Relaxed structures from a DFT study of B on C's site at the Si core of the basal 30° Shockley partial in SiC (P63mc)

They can include metastable forms and reference structures, such as a clean host or a free molecule. Learned potentials proposed many of the starting structures, and made any amorphous part.

The defect in the perfect supercell (BC447Si448, charge +1, net moment 2 μB), relaxed in r2SCAN:
896
Lattice="18.6574 -20.1532 -1.5388 18.6574 20.1532 1.5388 0 0 12.3107" pbc="T T T"
Si 17.722 -17.596 0.041
C 17.755 -15.711 0.017
Si 15.981 -15.097 0.005
Si 21.33 -15.1 0.003
C 15.987 -13.216 0.002
C 21.325 -13.217 0.002
Si 14.21 -12.587 0.001
Si 19.547 -12.588 0.001
Si 24.878 -12.593 0
C 14.213 -10.696 0.001
C 19.546 -10.696 0
C 24.877 -10.699 0
Si 10.66 -10.075 0.001
Si 15.991 -10.072 0.001
Si 21.324 -10.072 0
Si 26.654 -10.076 0
C 10.661 -8.188 0
C 15.992 -8.185 0
C 21.323 -8.185 0
C 26.654 -8.188 0
Si 7.108 -7.559 0
Si 12.437 -7.555 0.001
Si 17.769 -7.554 0
Si 23.1 -7.555 0
Si 28.431 -7.558 0
C 7.108 -5.664 0
C 12.438 -5.662 0
C 17.769 -5.66 0
C 23.1 -5.661 0
C 28.43 -5.663 0
Si 5.332 -5.043 -0.001
Si 10.661 -5.039 0
Si 15.992 -5.037 0
Si 21.323 -5.037 0
Si 26.653 -5.039 0
Si 31.984 -5.043 0
C 5.332 -3.153 -0.001
C 10.661 -3.15 0
C 26.654 -3.15 0
C 31.984 -3.153 0.001
C 15.992 -3.149 0
C 21.323 -3.149 0
Si 3.554 -2.527 -0.001
Si 8.885 -2.52 -0.001
Si 14.215 -2.519 0
Si 19.546 -2.518 0
Si 24.876 -2.519 0
Si 30.206 -2.521 0.001
C 35.52 -0.661 0.003
C 3.554 -0.628 -0.002
C 8.885 -0.625 -0.001
C 14.215 -0.624 0
C 19.546 -0.624 0
C 24.877 -0.624 0
C 30.207 -0.625 0.001
Si 5.332 -0.003 -0.001
Si 10.662 -0.001 -0.001
Si 15.992 -0.001 0
Si 21.323 0 0
Si 26.653 -0.001 0.001
Si 31.984 -0.003 0.002
Si 20.434 -17.627 1.535
C 15.098 -15.737 1.543
C 20.433 -15.733 1.536
Si 18.658 -15.1 1.545
C 13.325 -13.224 1.54
C 18.658 -13.217 1.542
C 23.989 -13.224 1.538
Si 16.879 -12.588 1.541
Si 22.214 -12.588 1.541
C 11.549 -10.7 1.54
C 16.88 -10.696 1.54
C 22.212 -10.696 1.54
Si 13.325 -10.073 1.54
Si 18.658 -10.072 1.54
Si 23.99 -10.073 1.539
C 7.996 -8.189 1.539
C 13.326 -8.186 1.539
C 18.657 -8.185 1.539
C 23.989 -8.186 1.539
C 29.319 -8.189 1.539
Si 9.772 -7.557 1.539
Si 15.103 -7.555 1.539
Si 20.434 -7.554 1.539
Si 25.766 -7.556 1.539
C 9.773 -5.663 1.539
C 15.103 -5.661 1.539
C 20.434 -5.66 1.539
C 25.765 -5.662 1.539
C 31.095 -5.665 1.539
Si 7.996 -5.04 1.538
Si 13.326 -5.038 1.539
Si 18.657 -5.037 1.539
Si 23.988 -5.038 1.539
Si 29.318 -5.04 1.539
C 7.996 -3.151 1.538
C 29.319 -3.151 1.539
C 13.326 -3.15 1.539
C 18.657 -3.149 1.539
C 23.988 -3.15 1.539
Si 6.22 -2.522 1.538
Si 11.55 -2.519 1.538
Si 16.881 -2.518 1.539
Si 22.211 -2.518 1.539
Si 27.541 -2.52 1.539
Si 32.871 -2.524 1.54
C 6.22 -0.626 1.537
C 11.55 -0.625 1.538
C 16.881 -0.624 1.539
C 22.211 -0.624 1.539
C 27.542 -0.625 1.54
C 32.87 -0.628 1.542
Si 2.663 -0.008 1.536
Si 7.997 -0.002 1.538
Si 13.327 -0.001 1.539
Si 18.658 0 1.539
Si 23.988 -0.001 1.539
Si 29.318 -0.001 1.54
Si 34.649 -0.007 1.54
C 2.678 1.885 1.545
C 7.997 1.888 1.538
C 13.327 1.887 1.538
C 18.657 1.888 1.539
C 23.988 1.888 1.539
C 29.316 1.888 1.54
Si 4.457 2.524 1.538
Si 9.776 2.519 1.538
Si 15.104 2.519 1.539
Si 20.434 2.519 1.539
Si 25.764 2.519 1.54
Si 31.09 2.52 1.542
C 4.446 4.416 1.538
C 9.773 4.413 1.538
C 15.103 4.413 1.539
C 20.434 4.413 1.539
C 25.765 4.413 1.54
C 31.094 4.415 1.541
Si 7.998 5.04 1.538
Si 13.327 5.037 1.538
Si 18.657 5.036 1.539
Si 23.987 5.037 1.539
Si 29.316 5.039 1.54
C 7.996 6.927 1.538
C 13.326 6.925 1.539
C 18.657 6.924 1.539
C 23.988 6.925 1.539
C 29.318 6.927 1.54
Si 11.55 7.557 1.538
Si 16.88 7.555 1.539
Si 22.211 7.555 1.539
Si 27.54 7.558 1.539
C 16.88 9.449 1.539
C 22.212 9.45 1.539
C 11.549 9.451 1.539
C 27.541 9.452 1.539
Si 13.327 10.074 1.539
Si 18.657 10.071 1.539
Si 23.988 10.073 1.539
C 13.326 11.962 1.539
C 18.657 11.959 1.539
C 23.989 11.961 1.539
Si 15.103 12.59 1.539
Si 20.435 12.589 1.539
C 15.103 14.485 1.539
C 20.435 14.483 1.538
Si 18.657 15.103 1.538
C 18.657 16.99 1.539
Si 16.872 17.611 1.54
Si 18.658 20.088 1.539
C 18.658 -18.267 1.553
C 0.898 -0.661 1.556
C 34.62 1.887 1.553
Si 17.762 -17.628 3.088
C 17.768 -15.737 3.081
Si 15.99 -15.109 3.08
Si 21.325 -15.111 3.076
C 15.992 -13.223 3.079
C 21.324 -13.223 3.078
Si 14.213 -12.592 3.079
Si 19.548 -12.587 3.079
Si 24.879 -12.593 3.077
C 14.215 -10.699 3.078
C 19.547 -10.696 3.079
C 24.877 -10.699 3.077
Si 10.66 -10.076 3.079
Si 15.991 -10.073 3.079
Si 21.324 -10.071 3.078
Si 26.654 -10.076 3.078
C 10.661 -8.188 3.078
C 15.992 -8.186 3.078
C 21.323 -8.185 3.078
C 26.654 -8.188 3.078
Si 7.108 -7.559 3.078
Si 12.438 -7.556 3.078
Si 17.768 -7.554 3.078
Si 23.1 -7.555 3.078
Si 28.431 -7.558 3.078
C 7.108 -5.664 3.077
C 12.438 -5.662 3.078
C 17.769 -5.66 3.078
C 23.1 -5.661 3.078
C 28.43 -5.663 3.078
Si 5.331 -5.042 3.077
Si 10.661 -5.039 3.078
Si 15.992 -5.037 3.078
Si 21.323 -5.037 3.077
Si 26.653 -5.039 3.078
Si 31.983 -5.043 3.078
C 5.331 -3.152 3.077
C 10.661 -3.15 3.077
C 26.653 -3.15 3.078
C 31.983 -3.153 3.079
C 15.992 -3.149 3.078
C 21.323 -3.149 3.078
Si 3.554 -2.524 3.076
Si 8.885 -2.52 3.077
Si 14.215 -2.519 3.077
Si 19.546 -2.518 3.078
Si 24.876 -2.519 3.078
Si 30.206 -2.521 3.078
C 3.555 -0.627 3.076
C 8.885 -0.625 3.077
C 14.215 -0.624 3.077
C 19.546 -0.624 3.078
C 24.877 -0.624 3.078
C 30.205 -0.626 3.079
C 35.537 -0.628 3.078
Si 5.332 -0.003 3.076
Si 10.662 -0.001 3.077
Si 15.992 -0.001 3.078
Si 21.323 0 3.078
Si 26.653 -0.001 3.079
Si 31.981 -0.003 3.081
C 5.334 1.887 3.078
C 10.662 1.887 3.077
C 15.992 1.887 3.077
C 21.323 1.888 3.078
C 26.652 1.888 3.079
C 31.973 1.887 3.084
Si 7.113 2.52 3.077
Si 12.44 2.519 3.077
Si 17.769 2.519 3.078
Si 23.099 2.519 3.078
Si 28.427 2.519 3.079
Si 33.743 2.523 3.091
C 7.109 4.414 3.077
C 12.438 4.413 3.077
C 17.769 4.413 3.078
C 23.1 4.413 3.078
C 28.43 4.414 3.079
Si 5.334 5.042 3.079
Si 10.662 5.038 3.077
Si 15.992 5.036 3.077
Si 21.322 5.036 3.078
Si 26.651 5.038 3.078
Si 31.978 5.042 3.08
C 10.661 6.926 3.077
C 15.992 6.924 3.078
C 21.323 6.924 3.078
C 26.653 6.926 3.078
Si 8.886 7.559 3.077
Si 14.215 7.556 3.077
Si 19.546 7.555 3.078
Si 24.875 7.557 3.078
Si 30.204 7.56 3.079
C 14.215 9.45 3.078
C 19.546 9.449 3.078
C 8.884 9.452 3.077
C 24.877 9.451 3.078
Si 10.662 10.075 3.078
Si 15.992 10.072 3.078
Si 21.323 10.072 3.078
Si 26.653 10.076 3.078
C 15.991 11.96 3.078
C 21.323 11.96 3.078
Si 12.438 12.593 3.078
Si 17.769 12.589 3.078
Si 23.101 12.591 3.078
C 17.768 14.482 3.078
C 23.102 14.485 3.077
Si 15.99 15.104 3.08
Si 21.325 15.104 3.077
C 15.989 16.991 3.082
C 21.328 16.991 3.077
Si 19.55 17.61 3.084
C 18.66 -18.267 4.618
Si 20.437 -17.632 4.614
C 15.103 -15.739 4.619
C 20.435 -15.737 4.615
Si 18.661 -15.109 4.616
C 13.326 -13.225 4.618
C 18.658 -13.223 4.617
C 23.989 -13.225 4.615
Si 16.881 -12.591 4.617
Si 22.214 -12.591 4.615
C 11.55 -10.7 4.617
C 16.881 -10.698 4.617
C 22.212 -10.698 4.616
Si 13.326 -10.075 4.617
Si 18.657 -10.071 4.617
Si 23.989 -10.074 4.616
C 7.996 -8.189 4.617
C 13.326 -8.187 4.617
C 18.657 -8.185 4.617
C 23.988 -8.187 4.616
C 29.318 -8.189 4.617
Si 9.772 -7.557 4.617
Si 15.103 -7.555 4.617
Si 20.434 -7.553 4.617
Si 25.765 -7.556 4.617
C 9.773 -5.663 4.616
C 15.103 -5.661 4.617
C 20.434 -5.66 4.617
C 25.765 -5.662 4.617
C 31.095 -5.665 4.617
Si 7.996 -5.04 4.616
Si 13.326 -5.038 4.616
Si 18.657 -5.036 4.616
Si 23.988 -5.038 4.616
Si 29.318 -5.04 4.617
C 7.996 -3.151 4.616
C 29.318 -3.151 4.617
C 13.327 -3.15 4.616
C 18.657 -3.149 4.617
C 23.988 -3.15 4.617
Si 6.22 -2.522 4.615
Si 11.55 -2.519 4.616
Si 16.881 -2.518 4.616
Si 22.211 -2.518 4.617
Si 27.541 -2.52 4.617
Si 32.871 -2.522 4.617
C 0.887 -0.627 4.617
C 6.219 -0.626 4.615
C 11.55 -0.625 4.616
C 16.881 -0.624 4.617
C 22.211 -0.624 4.617
C 27.541 -0.625 4.617
C 32.872 -0.626 4.618
Si 2.664 -0.002 4.614
Si 7.997 -0.002 4.616
Si 13.327 -0.001 4.616
Si 18.658 0 4.617
Si 23.988 -0.001 4.617
Si 29.317 -0.002 4.619
Si 34.648 -0.004 4.618
C 2.665 1.889 4.613
C 7.997 1.887 4.615
C 13.327 1.887 4.616
C 18.657 1.888 4.617
C 23.988 1.888 4.617
C 29.315 1.887 4.619
C 34.646 1.888 4.62
Si 4.444 2.521 4.615
Si 9.775 2.519 4.616
Si 15.104 2.519 4.616
Si 20.434 2.519 4.617
Si 25.764 2.519 4.617
Si 31.088 2.521 4.622
C 4.442 4.415 4.615
C 9.773 4.413 4.616
C 15.103 4.413 4.616
C 20.434 4.413 4.617
C 25.765 4.413 4.617
C 31.093 4.414 4.619
Si 7.998 5.039 4.616
Si 13.327 5.037 4.616
Si 18.657 5.036 4.616
Si 23.987 5.037 4.617
Si 29.315 5.039 4.618
C 7.997 6.927 4.616
C 13.326 6.925 4.616
C 18.657 6.924 4.617
C 23.988 6.925 4.617
C 29.318 6.927 4.618
Si 11.55 7.557 4.616
Si 16.88 7.555 4.616
Si 22.211 7.555 4.617
Si 27.54 7.558 4.617
C 16.88 9.449 4.617
C 22.212 9.45 4.617
C 11.55 9.451 4.616
C 27.542 9.452 4.617
Si 13.327 10.074 4.617
Si 18.658 10.072 4.617
Si 23.988 10.074 4.617
C 13.326 11.962 4.617
C 18.657 11.96 4.617
C 23.988 11.962 4.617
Si 15.103 12.591 4.618
Si 20.434 12.59 4.617
C 15.102 14.485 4.619
C 20.434 14.485 4.616
Si 18.655 15.104 4.618
C 18.655 16.99 4.62
Si 16.88 17.626 4.617
Si 18.656 20.145 4.613
Si 17.765 -17.628 6.149
C 17.769 -15.737 6.155
Si 15.991 -15.109 6.157
Si 21.326 -15.11 6.152
C 15.992 -13.224 6.157
C 21.324 -13.223 6.154
Si 14.214 -12.592 6.156
Si 19.549 -12.587 6.153
Si 24.879 -12.592 6.153
C 14.215 -10.699 6.156
C 19.547 -10.696 6.155
C 24.877 -10.699 6.155
Si 10.66 -10.076 6.156
Si 15.991 -10.073 6.156
Si 21.324 -10.071 6.155
Si 26.654 -10.076 6.155
C 10.661 -8.188 6.155
C 15.992 -8.186 6.156
C 21.323 -8.185 6.155
C 26.654 -8.188 6.155
Si 7.107 -7.559 6.155
Si 12.438 -7.556 6.156
Si 17.768 -7.554 6.156
Si 23.1 -7.555 6.155
Si 28.431 -7.558 6.156
C 7.107 -5.664 6.155
C 12.438 -5.662 6.155
C 17.769 -5.661 6.155
C 23.1 -5.661 6.155
C 28.43 -5.663 6.156
Si 5.33 -5.042 6.155
Si 10.661 -5.039 6.155
Si 15.992 -5.037 6.155
Si 21.323 -5.037 6.155
Si 26.653 -5.039 6.155
Si 31.983 -5.042 6.156
C 5.33 -3.152 6.154
C 10.661 -3.15 6.155
C 26.653 -3.15 6.156
C 31.983 -3.152 6.156
C 15.992 -3.149 6.155
C 21.323 -3.149 6.155
Si 3.554 -2.522 6.154
Si 8.885 -2.52 6.154
Si 14.215 -2.519 6.155
Si 19.546 -2.518 6.155
Si 24.876 -2.519 6.155
Si 30.206 -2.521 6.156
C 3.553 -0.625 6.153
C 8.885 -0.625 6.154
C 14.215 -0.624 6.155
C 19.546 -0.624 6.155
C 24.877 -0.624 6.156
C 30.207 -0.625 6.157
C 35.537 -0.626 6.157
Si 5.331 -0.002 6.154
Si 10.663 -0.001 6.155
Si 15.992 -0.001 6.155
Si 21.323 0 6.156
Si 26.653 -0.001 6.157
Si 31.983 -0.003 6.157
C 5.332 1.888 6.152
C 10.662 1.887 6.154
C 15.992 1.888 6.155
C 21.323 1.888 6.156
C 26.652 1.888 6.157
C 31.982 1.888 6.158
Si 7.11 2.52 6.153
Si 12.44 2.519 6.155
Si 17.769 2.519 6.155
Si 23.099 2.519 6.156
Si 28.427 2.52 6.158
Si 33.756 2.521 6.159
C 7.108 4.414 6.154
C 12.438 4.413 6.155
C 17.769 4.413 6.155
C 23.099 4.413 6.156
C 28.429 4.414 6.157
Si 5.333 5.04 6.153
Si 10.663 5.038 6.154
Si 15.992 5.036 6.155
Si 21.322 5.036 6.155
Si 26.651 5.038 6.156
Si 31.981 5.041 6.157
C 10.662 6.926 6.155
C 15.992 6.924 6.155
C 21.323 6.924 6.155
C 26.653 6.926 6.156
Si 8.886 7.559 6.154
Si 14.215 7.556 6.155
Si 19.546 7.555 6.155
Si 24.875 7.557 6.156
Si 30.205 7.559 6.156
C 14.215 9.45 6.155
C 19.546 9.449 6.155
C 8.885 9.452 6.155
C 24.877 9.451 6.156
Si 10.662 10.076 6.155
Si 15.992 10.072 6.156
Si 21.323 10.073 6.156
Si 26.653 10.076 6.156
C 15.992 11.96 6.156
C 21.323 11.961 6.155
Si 12.438 12.594 6.156
Si 17.768 12.59 6.156
Si 23.1 12.593 6.155
C 17.767 14.484 6.157
C 23.099 14.488 6.155
Si 15.991 15.109 6.156
Si 21.322 15.11 6.154
C 15.991 17 6.156
C 21.322 17 6.154
Si 19.545 17.628 6.155
C 18.665 -18.268 7.687
Si 20.443 -17.627 7.689
C 15.101 -15.737 7.695
C 20.436 -15.733 7.693
Si 18.663 -15.099 7.687
C 13.326 -13.225 7.696
C 18.659 -13.217 7.692
C 23.989 -13.224 7.692
Si 16.88 -12.588 7.694
Si 22.214 -12.587 7.69
C 11.549 -10.7 7.695
C 16.88 -10.697 7.695
C 22.212 -10.696 7.693
Si 13.325 -10.074 7.695
Si 18.658 -10.072 7.694
Si 23.99 -10.073 7.694
C 7.996 -8.189 7.694
C 13.326 -8.187 7.694
C 18.657 -8.185 7.694
C 23.988 -8.186 7.694
C 29.318 -8.189 7.694
Si 9.772 -7.557 7.694
Si 15.103 -7.555 7.694
Si 20.434 -7.554 7.694
Si 25.766 -7.556 7.694
C 9.773 -5.663 7.694
C 15.103 -5.661 7.694
C 20.434 -5.66 7.694
C 25.765 -5.662 7.694
C 31.095 -5.664 7.694
Si 7.996 -5.04 7.693
Si 13.326 -5.038 7.694
Si 18.657 -5.037 7.694
Si 23.988 -5.038 7.694
Si 29.318 -5.04 7.694
C 7.996 -3.151 7.693
C 29.318 -3.151 7.695
C 13.327 -3.15 7.694
C 18.657 -3.149 7.694
C 23.988 -3.15 7.694
Si 6.22 -2.522 7.692
Si 11.55 -2.519 7.694
Si 16.881 -2.518 7.694
Si 22.211 -2.518 7.694
Si 27.541 -2.52 7.695
Si 32.872 -2.523 7.695
C 0.888 -0.627 7.694
C 6.22 -0.626 7.692
C 11.55 -0.625 7.694
C 16.881 -0.624 7.694
C 22.211 -0.624 7.694
C 27.542 -0.625 7.695
C 32.873 -0.626 7.696
Si 2.666 -0.003 7.694
Si 7.998 -0.002 7.693
Si 13.327 -0.001 7.694
Si 18.658 0 7.694
Si 23.988 -0.001 7.695
Si 29.318 -0.002 7.695
Si 34.649 -0.005 7.697
C 2.668 1.888 7.689
C 7.999 1.887 7.691
C 13.327 1.887 7.694
C 18.657 1.888 7.694
C 23.988 1.888 7.695
C 29.317 1.888 7.696
C 34.65 1.888 7.698
Si 4.447 2.52 7.69
Si 9.776 2.519 7.693
Si 15.104 2.519 7.694
Si 20.434 2.519 7.694
Si 25.763 2.519 7.696
Si 31.092 2.521 7.695
C 4.444 4.415 7.692
C 9.774 4.413 7.693
C 15.103 4.413 7.694
C 20.434 4.413 7.694
C 25.765 4.413 7.695
C 31.095 4.414 7.696
Si 7.998 5.039 7.692
Si 13.327 5.037 7.694
Si 18.657 5.036 7.694
Si 23.987 5.037 7.694
Si 29.316 5.039 7.696
C 7.997 6.927 7.693
C 13.326 6.925 7.694
C 18.657 6.924 7.694
C 23.988 6.925 7.694
C 29.318 6.927 7.695
Si 11.55 7.557 7.694
Si 16.881 7.555 7.694
Si 22.211 7.556 7.694
Si 27.54 7.558 7.695
C 16.881 9.449 7.694
C 22.212 9.45 7.694
C 11.55 9.451 7.694
C 27.542 9.452 7.694
Si 13.327 10.074 7.694
Si 18.658 10.072 7.694
Si 23.988 10.074 7.694
C 13.326 11.963 7.694
C 18.658 11.96 7.694
C 23.988 11.963 7.694
Si 15.103 12.592 7.694
Si 20.434 12.591 7.694
C 15.102 14.487 7.694
C 20.434 14.487 7.694
Si 18.656 15.109 7.694
C 18.657 16.999 7.694
Si 16.88 17.63 7.694
Si 18.656 20.148 7.695
Si 17.74 -17.588 9.186
C 17.76 -15.714 9.219
Si 15.982 -15.099 9.235
Si 21.332 -15.098 9.225
C 15.989 -13.217 9.234
C 21.326 -13.216 9.229
Si 14.211 -12.588 9.234
Si 19.548 -12.588 9.233
Si 24.878 -12.592 9.232
C 14.214 -10.697 9.234
C 19.546 -10.696 9.234
C 24.877 -10.699 9.232
Si 10.66 -10.076 9.233
Si 15.991 -10.072 9.234
Si 21.324 -10.072 9.233
Si 26.654 -10.076 9.233
C 10.661 -8.188 9.233
C 15.992 -8.186 9.233
C 21.323 -8.185 9.233
C 26.654 -8.188 9.233
Si 7.108 -7.559 9.233
Si 12.437 -7.555 9.233
Si 17.769 -7.554 9.233
Si 23.1 -7.555 9.233
Si 28.431 -7.558 9.233
C 7.108 -5.664 9.232
C 12.438 -5.662 9.233
C 17.769 -5.66 9.233
C 23.1 -5.661 9.233
C 28.43 -5.663 9.233
Si 5.331 -5.042 9.232
Si 10.661 -5.039 9.233
Si 15.992 -5.037 9.233
Si 21.323 -5.037 9.233
Si 26.653 -5.039 9.233
Si 31.983 -5.043 9.233
C 5.332 -3.153 9.232
C 10.661 -3.15 9.233
C 26.654 -3.15 9.233
C 31.983 -3.152 9.233
C 15.992 -3.149 9.233
C 21.323 -3.149 9.233
Si 3.555 -2.525 9.231
Si 8.885 -2.52 9.232
Si 14.215 -2.519 9.233
Si 19.546 -2.518 9.233
Si 24.876 -2.519 9.233
Si 30.206 -2.521 9.234
C 3.556 -0.628 9.23
C 8.885 -0.625 9.232
C 14.215 -0.624 9.233
C 19.546 -0.624 9.233
C 24.877 -0.624 9.234
C 30.207 -0.625 9.234
C 35.539 -0.629 9.235
Si 5.334 -0.003 9.231
Si 10.662 -0.001 9.232
Si 15.992 -0.001 9.233
Si 21.323 0 9.233
Si 26.653 -0.001 9.234
Si 31.983 -0.004 9.234
C 5.34 1.887 9.225
C 10.662 1.888 9.232
C 15.992 1.887 9.233
C 21.323 1.888 9.233
C 26.653 1.888 9.234
C 31.98 1.887 9.235
Si 7.116 2.52 9.229
Si 12.44 2.519 9.233
Si 17.769 2.519 9.233
Si 23.099 2.519 9.234
Si 28.428 2.52 9.235
Si 33.751 2.524 9.228
C 7.11 4.414 9.231
C 12.438 4.413 9.233
C 17.769 4.413 9.233
C 23.099 4.413 9.233
C 28.43 4.414 9.234
Si 5.335 5.042 9.228
Si 10.662 5.038 9.232
Si 15.992 5.036 9.233
Si 21.322 5.036 9.233
Si 26.652 5.038 9.234
Si 31.979 5.042 9.235
C 10.661 6.926 9.232
C 15.992 6.924 9.233
C 21.323 6.924 9.233
C 26.653 6.926 9.233
Si 8.886 7.559 9.232
Si 14.215 7.556 9.233
Si 19.546 7.555 9.233
Si 24.875 7.557 9.233
Si 30.205 7.56 9.234
C 14.215 9.45 9.233
C 19.546 9.449 9.233
C 8.884 9.452 9.233
C 24.877 9.451 9.233
Si 10.662 10.075 9.233
Si 15.992 10.072 9.233
Si 21.323 10.073 9.233
Si 26.653 10.076 9.233
C 15.992 11.96 9.233
C 21.323 11.961 9.232
Si 12.438 12.594 9.233
Si 17.768 12.59 9.232
Si 23.1 12.593 9.233
C 17.767 14.484 9.231
C 23.1 14.488 9.232
Si 15.991 15.109 9.232
Si 21.322 15.109 9.232
C 15.991 17 9.233
C 21.323 17 9.232
Si 19.545 17.628 9.232
B 18.669 -18.296 10.793
Si 20.494 -17.597 10.752
C 15.102 -15.733 10.774
C 20.456 -15.712 10.768
Si 18.66 -15.112 10.776
C 13.325 -13.224 10.773
C 18.658 -13.225 10.773
C 23.989 -13.224 10.771
Si 16.879 -12.588 10.773
Si 22.214 -12.588 10.771
C 11.549 -10.699 10.772
C 16.881 -10.696 10.773
C 22.212 -10.696 10.772
Si 13.325 -10.072 10.773
Si 18.658 -10.071 10.773
Si 23.989 -10.074 10.772
C 7.996 -8.189 10.772
C 13.326 -8.186 10.772
C 18.657 -8.185 10.772
C 23.988 -8.186 10.772
C 29.319 -8.189 10.772
Si 9.773 -7.557 10.772
Si 15.103 -7.554 10.772
Si 20.435 -7.554 10.772
Si 25.766 -7.556 10.772
C 9.773 -5.663 10.772
C 15.103 -5.661 10.772
C 20.434 -5.66 10.772
C 25.765 -5.662 10.772
C 31.095 -5.665 10.772
Si 7.996 -5.04 10.771
Si 13.326 -5.038 10.772
Si 18.657 -5.037 10.772
Si 23.988 -5.038 10.772
Si 29.319 -5.04 10.772
C 7.996 -3.151 10.771
C 29.319 -3.151 10.772
C 13.326 -3.15 10.772
C 18.657 -3.149 10.772
C 23.988 -3.15 10.772
Si 6.22 -2.522 10.771
Si 11.55 -2.519 10.771
Si 16.881 -2.518 10.772
Si 22.211 -2.518 10.772
Si 27.541 -2.52 10.772
Si 32.872 -2.524 10.772
C 0.899 -0.661 10.757
C 6.22 -0.626 10.77
C 11.55 -0.625 10.771
C 16.881 -0.624 10.772
C 22.211 -0.624 10.772
C 27.542 -0.625 10.773
C 32.872 -0.627 10.773
Si 2.666 -0.008 10.771
Si 7.998 -0.002 10.771
Si 13.327 -0.001 10.772
Si 18.658 0 10.772
Si 23.988 -0.001 10.772
Si 29.318 -0.001 10.773
Si 34.653 -0.011 10.777
C 2.692 1.887 10.752
C 7.998 1.888 10.77
C 13.327 1.887 10.771
C 18.657 1.888 10.772
C 23.988 1.888 10.772
C 29.317 1.888 10.773
C 34.638 1.886 10.775
Si 4.463 2.523 10.762
Si 9.776 2.519 10.771
Si 15.104 2.519 10.772
Si 20.434 2.519 10.772
Si 25.764 2.519 10.773
Si 31.091 2.521 10.774
C 4.448 4.417 10.768
C 9.773 4.413 10.771
C 15.103 4.413 10.772
C 20.434 4.413 10.772
C 25.765 4.413 10.773
C 31.094 4.415 10.774
Si 7.998 5.04 10.77
Si 13.327 5.037 10.771
Si 18.657 5.036 10.772
Si 23.987 5.037 10.772
Si 29.316 5.039 10.773
C 7.996 6.927 10.771
C 13.326 6.925 10.772
C 18.657 6.924 10.772
C 23.988 6.925 10.772
C 29.318 6.927 10.773
Si 11.55 7.557 10.771
Si 16.88 7.555 10.772
Si 22.211 7.555 10.772
Si 27.54 7.558 10.772
C 16.88 9.449 10.772
C 22.212 9.45 10.772
C 11.549 9.451 10.772
C 27.541 9.452 10.772
Si 13.327 10.074 10.772
Si 18.658 10.072 10.772
Si 23.988 10.074 10.772
C 13.326 11.962 10.772
C 18.657 11.96 10.771
C 23.989 11.962 10.771
Si 15.103 12.59 10.771
Si 20.434 12.59 10.771
C 15.102 14.485 10.77
C 20.434 14.485 10.771
Si 18.656 15.103 10.77
C 18.655 16.99 10.768
Si 16.88 17.625 10.772
Si 18.659 20.142 10.778
C 5.334 1.888 12.308
C 10.662 1.887 12.31
C 15.992 1.887 12.31
C 21.323 1.888 12.311
C 26.653 1.888 12.311
C 31.979 1.888 12.313
Si 7.114 2.52 12.309
Si 12.44 2.519 12.31
Si 17.769 2.519 12.311
Si 23.099 2.519 12.311
Si 28.428 2.519 12.312
Si 33.752 2.526 12.317
C 7.109 4.414 12.309
C 12.438 4.413 12.31
C 17.769 4.413 12.311
C 23.1 4.413 12.311
C 28.43 4.414 12.312
Si 5.334 5.043 12.308
Si 10.662 5.038 12.31
Si 15.992 5.036 12.31
Si 21.322 5.036 12.311
Si 26.652 5.038 12.311
Si 31.979 5.042 12.312
C 10.661 6.926 12.31
C 15.992 6.924 12.311
C 21.323 6.924 12.311
C 26.653 6.926 12.311
Si 8.886 7.559 12.31
Si 14.215 7.556 12.31
Si 19.546 7.555 12.31
Si 24.875 7.557 12.311
Si 30.204 7.56 12.312
C 14.215 9.45 12.31
C 19.546 9.449 12.31
C 8.884 9.452 12.31
C 24.877 9.451 12.311
Si 10.662 10.075 12.311
Si 15.992 10.072 12.311
Si 21.323 10.072 12.311
Si 26.653 10.076 12.311
C 15.991 11.96 12.31
C 21.323 11.96 12.31
Si 12.438 12.593 12.311
Si 17.769 12.589 12.31
Si 23.101 12.591 12.311
C 17.768 14.482 12.31
C 23.102 14.485 12.31
Si 15.991 15.104 12.309
Si 21.325 15.104 12.31
C 15.989 16.991 12.307
C 21.328 16.99 12.309
Si 19.551 17.61 12.303
